Relaxed surfaces of Y2Ir2Cu (Immm)

Miller indices refer to the conventional cell with roughly a = 4.2 Å, b = 5.7 Å, c = 8.2 Å. A slab's termination, or an adsorbate's site, needn't be the most stable one. Unless it was free, the lattice is the bulk crystal's, which may come from another functional.

A (001) slab (4 Cu, 8 Ir and 8 Y atoms), relaxed in r2SCAN:
20
Lattice="4.1888 0 0 0 5.6806 0 0 0 30.963" pbc="T T F"
Y 0 0 7.892
Cu 0 2.84 9.204
Ir 2.094 1.436 9.3
Ir 2.094 4.244 9.3
Y 0 0 11.004
Y 2.094 2.84 11.736
Ir 0 1.537 13.437
Ir 0 4.143 13.437
Cu 2.094 0 13.455
Y 2.094 2.84 15.114
Y 0 0 15.849
Ir 2.094 1.303 17.526
Cu 0 2.84 17.508
Ir 2.094 4.377 17.526
Y 0 0 19.227
Y 2.094 2.84 19.959
Ir 0 1.404 21.663
Ir 0 4.276 21.663
Cu 2.094 0 21.759
Y 2.094 2.84 23.071

A (112) slab (6 Cu, 12 Ir and 12 Y atoms), relaxed in r2SCAN:
30
Lattice="5.4078 0 0 -1.3613 6.9254 0 0 0 29.5111" pbc="T T F"
Ir -0.606 5.802 7.915
Y 3.497 3.316 7.995
Cu 0.737 1.362 8.369
Y 2.232 6.538 8.537
Ir 0.876 3.892 8.896
Ir 2.518 1.807 10.177
Y -0.344 6.048 10.622
Cu 2.462 4.299 10.862
Y -0.191 2.496 11.062
Ir 2.435 6.823 11.457
Ir 4.044 4.592 12.882
Y 2.655 1.984 13.205
Cu 0.006 0.199 13.465
Y 1.415 5.34 13.682
Ir 0.012 2.725 14.051
Ir 1.628 0.539 15.461
Y 4.272 4.849 15.829
Cu 1.634 3.064 16.046
Y 4.393 1.279 16.306
Ir 1.643 5.597 16.63
Ir 3.253 3.366 18.054
Y 1.832 0.767 18.449
Cu 3.225 5.89 18.649
Y 0.623 4.141 18.889
Ir 4.531 1.457 19.334
Ir -0.597 6.297 20.615
Y 3.455 3.651 20.974
Cu 0.904 1.901 21.142
Y 2.19 6.873 21.516
Ir 0.885 4.387 21.597

A (101) slab (8 Cu, 16 Ir and 16 Y atoms), relaxed in r2SCAN:
40
Lattice="5.4078 0 0 -0.5594 9.668 0 0 0 30.2192" pbc="T T F"
Cu 2.973 5.161 7.978
Y 3.36 2.113 8.468
Y 0.393 6.868 8.464
Ir 4.863 4.437 9.485
Ir 3.166 7.179 9.465
Ir 0.85 2.331 9.621
Ir 1.909 9.383 9.599
Y 4.673 9.563 10.588
Y 2.245 4.708 10.669
Cu 4.832 6.317 11.334
Cu 2.456 1.506 11.421
Y 5.079 3.114 12.132
Y 2.085 7.975 12.095
Ir 1.039 5.529 13.236
Ir 4.853 8.131 13.203
Ir 4.071 0.69 13.274
Ir 2.44 3.309 13.296
Y 3.833 5.704 14.326
Y 1.422 0.874 14.353
Cu 4.071 2.491 15.138
Cu 1.057 7.35 15.081
Y 1.294 4.136 15.893
Y 3.705 8.966 15.867
Ir 2.688 6.532 16.924
Ir 1.057 9.151 16.945
Ir 0.274 1.709 17.016
Ir 4.089 4.311 16.983
Y 3.042 1.866 18.124
Y 0.049 6.727 18.087
Cu 2.671 8.335 18.798
Cu 0.296 3.523 18.885
Y 0.454 0.277 19.631
Y 2.882 5.132 19.55
Ir 3.218 0.457 20.62
Ir 4.277 7.51 20.598
Ir 0.265 5.403 20.734
Ir 1.961 2.661 20.754
Y 4.734 2.972 21.755
Y 1.768 7.728 21.752
Cu 2.155 4.679 22.241

A (011) slab (6 Cu, 12 Ir and 12 Y atoms), relaxed in r2SCAN:
30
Lattice="4.1888 0 0 0 9.9715 0 0 0 29.306" pbc="T T F"
Cu 0 1.67 8.008
Y 2.094 3.793 8.852
Ir 2.094 0.9 9.021
Y 0 8.708 9.008
Ir 0 5.803 9.118
Y 0 1.557 10.939
Y 2.094 6.487 10.922
Ir 2.094 9.324 11.039
Ir 0 4.33 11.162
Cu 2.094 3.516 12.334
Cu 0 8.471 12.273
Ir 0 2.618 13.596
Ir 2.094 7.619 13.565
Y 2.094 0.49 13.684
Y 0 5.491 13.726
Y 2.094 3.273 15.622
Y 0 8.243 15.58
Ir 0 1.144 15.71
Ir 2.094 6.115 15.741
Cu 2.094 0.246 16.972
Cu 0 5.262 17.033
Ir 0 9.403 18.145
Ir 2.094 4.409 18.267
Y 0 2.205 18.367
Y 2.094 7.246 18.384
Ir 0 7.93 20.188
Ir 2.094 2.862 20.285
Y 0 5.026 20.298
Y 2.094 9.94 20.454
Cu 0 2.092 21.298
